Relaxed surfaces of Zn2LiGaO4 (Pmn21)

Miller indices refer to the conventional cell with roughly a = 6.4 Å, b = 5.5 Å, c = 5.1 Å. A slab's termination, or an adsorbate's site, needn't be the most stable one. Unless it was free, the lattice is the bulk crystal's, which may come from another functional.

A (110) slab (6 Ga, 6 Li, 24 O and 12 Zn atoms), relaxed in r2SCAN:
48
Lattice="5.1152 0 0 0 8.4488 0 0 0 25.8781" pbc="T T F"
Li 2.505 1.695 7.094
O 0.673 1.879 7.095
O 3.164 8.419 7.458
Zn 4.997 0.265 7.578
O 0.6 4.768 8.164
Ga 0.033 3.026 8.335
O 3.277 3.025 8.379
Zn 2.465 4.732 8.409
O 0.701 7.815 9.094
Ga 2.552 7.843 9.059
O 3.147 6.123 9.488
Zn 5.114 6.051 9.499
O 0.589 2.44 10.046
Zn 2.563 2.335 10.132
O 3.154 0.505 10.435
Li 0.019 0.585 10.526
Li 2.57 5.438 11.278
O 0.598 5.478 11.297
Zn 0.009 3.612 11.503
O 3.141 3.556 11.578
Zn 2.564 8.41 12.223
O 0.588 8.333 12.287
Ga 0 6.608 12.629
O 3.26 6.628 12.654
O 0.703 2.962 13.224
Ga 2.557 2.982 13.249
O 3.146 1.257 13.591
Zn 0.007 1.18 13.655
O 0.583 6.034 14.3
Zn 2.566 5.978 14.375
O 3.156 4.112 14.581
Li 0.012 4.152 14.6
O 0.597 0.636 15.443
Li 2.577 0.557 15.353
Zn 0.006 7.255 15.747
O 3.146 7.15 15.832
O 0.589 3.467 16.39
Zn 2.557 3.539 16.379
Ga 5.11 1.747 16.819
O 3.259 1.775 16.785
Zn 5.023 4.858 17.47
O 0.72 6.565 17.499
Ga 2.591 6.564 17.543
O 3.158 4.822 17.714
Zn 2.44 0.877 18.3
O 0.606 1.171 18.42
O 3.231 7.711 18.783
Li 5.063 7.895 18.784

A (230) slab (14 Ga, 14 Li, 56 O and 28 Zn atoms), relaxed in r2SCAN:
112
Lattice="5.1152 0 0 0 22.166 0 0 0 26.7782" pbc="T T F"
O 3.166 0.452 7.064
Li 2.509 2.199 7.061
O 0.682 2.391 7.09
Zn 4.993 0.717 7.225
Ga 0.041 3.278 8.525
Ga 2.578 21.633 8.467
O 0.716 21.668 8.503
O 3.287 3.27 8.567
O 3.136 19.91 8.645
O 0.61 5.02 8.709
O 3.172 8.725 8.724
Li 2.509 10.479 8.662
O 0.678 10.661 8.703
Zn 2.475 4.93 8.942
Zn 5.008 8.982 8.891
Zn 4.959 20.038 8.892
O 3.161 0.374 10.051
Zn 2.578 2.219 10.132
O 0.601 2.372 10.09
Ga 0.035 11.56 10.131
Li 2.544 18.857 10.086
Li 0.03 0.487 10.18
O 0.71 7.825 10.217
Ga 2.561 7.853 10.184
O 3.279 11.557 10.172
Zn 0.009 6.012 10.271
O 3.156 6.087 10.274
O 0.593 13.312 10.267
O 3.122 17.032 10.26
O 0.614 18.978 10.314
Zn 2.459 13.229 10.484
Zn 4.944 17.246 10.47
Zn 0.019 3.241 11.744
O 3.159 8.691 11.748
O 0.595 10.677 11.705
Ga 2.539 16.171 11.738
Zn 2.595 21.67 11.699
O 3.151 3.156 11.794
Zn 2.568 10.543 11.758
Zn 5.102 14.302 11.827
O 3.135 14.398 11.809
O 0.686 16.129 11.761
O 0.607 21.598 11.784
O 0.608 5.112 11.927
Li 2.582 5.061 11.891
Li 0.028 8.749 11.857
O 3.28 19.834 11.85
Ga 0.013 19.857 11.865
O 3.155 0.511 13.318
O 0.714 2.267 13.307
Ga 2.57 2.273 13.324
O 3.146 16.979 13.302
Zn 0.016 0.443 13.383
Zn 2.573 7.796 13.395
Zn 0.028 11.538 13.374
O 3.152 11.475 13.416
Li 2.562 13.381 13.405
Li 0.004 17.024 13.373
O 0.595 18.93 13.362
Zn 2.585 18.868 13.404
Ga 0.013 5.966 13.454
O 3.272 5.972 13.471
O 0.598 7.728 13.46
O 0.588 13.426 13.477
O 3.166 3.127 14.851
Li 0.025 3.178 14.887
Ga 2.571 10.548 14.913
O 0.723 10.571 14.928
Li 2.586 21.656 14.921
Zn 2.577 4.999 15.034
O 0.593 5.083 14.984
O 3.165 8.807 14.994
Ga 5.097 14.234 15.04
O 3.244 14.276 15.018
O 0.577 16.007 14.969
Zn 2.544 16.103 14.952
Zn 0.011 19.862 15.02
O 0.602 21.714 15.03
Zn 0.037 8.735 15.08
O 3.153 19.729 15.073
Zn 2.387 13.159 16.308
Zn 5.017 17.176 16.294
O 0.599 2.153 16.505
Zn 2.566 2.227 16.507
O 3.171 11.428 16.464
O 0.565 13.373 16.518
O 3.151 17.094 16.512
Ga 0.003 0.386 16.594
O 3.267 0.414 16.561
Zn 0.02 6.021 16.646
Li 2.588 7.752 16.598
O 0.722 18.849 16.606
Ga 2.593 18.846 16.648
O 3.158 5.867 16.689
O 0.603 7.865 16.728
Li 5.101 11.548 16.692
Zn 5.032 3.309 17.836
Zn 2.401 10.367 17.887
Zn 2.45 21.424 17.887
O 3.167 3.219 18.069
O 0.578 10.495 18.133
O 3.236 19.744 18.076
Li 5.067 19.926 18.116
O 0.615 21.68 18.055
O 0.73 4.969 18.211
Ga 2.599 4.962 18.253
O 3.274 8.737 18.275
Ga 0.02 8.772 18.312
Zn 2.436 7.522 19.553
O 3.239 5.849 19.688
Li 5.067 6.04 19.717
O 0.609 7.787 19.714

A (010) slab (4 Ga, 4 Li, 16 O and 8 Zn atoms), relaxed in r2SCAN:
32
Lattice="5.1152 0 0 0 6.4156 0 0 0 23.1957" pbc="T T F"
O 3.13 1.559 7.074
O 3.13 4.856 7.074
Zn 4.948 1.612 7.359
Zn 4.948 4.803 7.359
Ga 2.571 0 7.817
Li 2.55 3.208 7.798
O 0.708 0 7.877
O 0.628 3.208 8.062
O 3.171 0 9.629
Li 0.031 0 9.831
Ga 0.031 3.208 9.846
O 3.301 3.208 9.803
Zn 2.604 1.578 10.616
Zn 2.604 4.838 10.616
O 0.623 1.672 10.673
O 0.623 4.743 10.673
O 3.181 1.535 12.523
O 3.181 4.88 12.523
Zn 0.047 1.63 12.58
Zn 0.047 4.786 12.58
Ga 2.588 0 13.349
O 0.744 0 13.392
Li 2.589 3.208 13.365
O 0.614 3.208 13.567
O 3.186 0 15.134
O 3.266 3.208 15.319
Li 5.108 0 15.398
Ga 0.013 3.208 15.378
Zn 2.39 1.595 15.837
Zn 2.39 4.82 15.837
O 0.572 1.648 16.121
O 0.572 4.767 16.121

A (120) slab (10 Ga, 10 Li, 40 O and 20 Zn atoms), relaxed in r2SCAN:
80
Lattice="5.1152 0 0 0 13.9593 0 0 0 27.5183" pbc="T T F"
O 3.163 0.735 7.046
Zn 4.992 0.976 7.24
Li 2.504 2.471 7.245
O 0.675 2.658 7.301
O 3.136 11.815 8.31
Ga 2.577 13.546 8.32
O 0.714 13.574 8.359
Zn 4.962 11.902 8.56
Ga 0.034 3.378 8.825
O 3.28 3.371 8.866
O 0.6 5.088 9.221
Zn 2.467 4.972 9.438
Li 2.55 10.59 9.621
O 3.134 8.761 9.668
Zn 4.961 8.939 9.897
O 0.616 10.689 9.851
O 3.16 0.317 9.995
Li 0.028 0.408 10.134
Zn 2.572 2.136 10.293
O 0.595 2.295 10.273
Zn 5.111 5.874 10.893
O 3.144 5.966 10.899
Ga 2.55 7.732 11.036
O 0.697 7.693 11.062
Ga 0.021 11.403 11.487
O 3.288 11.386 11.48
Zn 2.596 13.22 11.528
O 0.609 13.144 11.602
Zn 0.012 2.959 12.017
O 3.144 2.878 12.055
O 0.602 4.796 12.428
Li 2.574 4.753 12.384
O 3.156 8.367 12.68
Li 0.02 8.401 12.813
Zn 2.593 10.236 12.893
O 0.611 10.315 12.858
O 3.153 0.075 13.255
Zn 0.013 13.951 13.309
O 0.709 1.815 13.458
Ga 2.564 1.821 13.47
Ga 0.006 5.458 14.049
O 3.266 5.464 14.06
Zn 2.571 7.287 14.209
O 0.596 7.204 14.264
Zn 0.035 11.002 14.625
O 3.169 10.923 14.66
Li 2.578 12.837 14.705
O 0.598 12.87 14.838
Li 0.017 2.526 15.134
O 3.16 2.483 15.09
Zn 2.57 4.32 15.501
O 0.586 4.401 15.464
O 3.167 8.094 15.916
Zn 0.038 8.018 15.991
Ga 2.579 9.835 16.031
O 0.731 9.852 16.038
O 3.254 13.545 16.456
Ga 5.108 13.506 16.483
O 0.587 1.313 16.619
Zn 2.553 1.405 16.625
O 3.153 4.983 17.246
Zn 0.014 5.142 17.226
Li 2.586 6.871 17.384
O 0.602 6.961 17.524
Zn 2.403 12.299 17.621
O 3.174 10.549 17.667
Li 5.108 10.648 17.898
O 0.577 12.477 17.85
Zn 5.024 2.306 18.08
O 3.158 2.19 18.297
O 0.723 3.908 18.652
Ga 2.592 3.901 18.693
Zn 2.404 9.336 18.959
Ga 0.019 7.692 19.198
O 3.271 7.664 19.159
O 0.578 9.423 19.209
O 3.233 4.62 20.217
Li 5.062 4.808 20.273
Zn 2.434 6.303 20.279
O 0.606 6.543 20.472
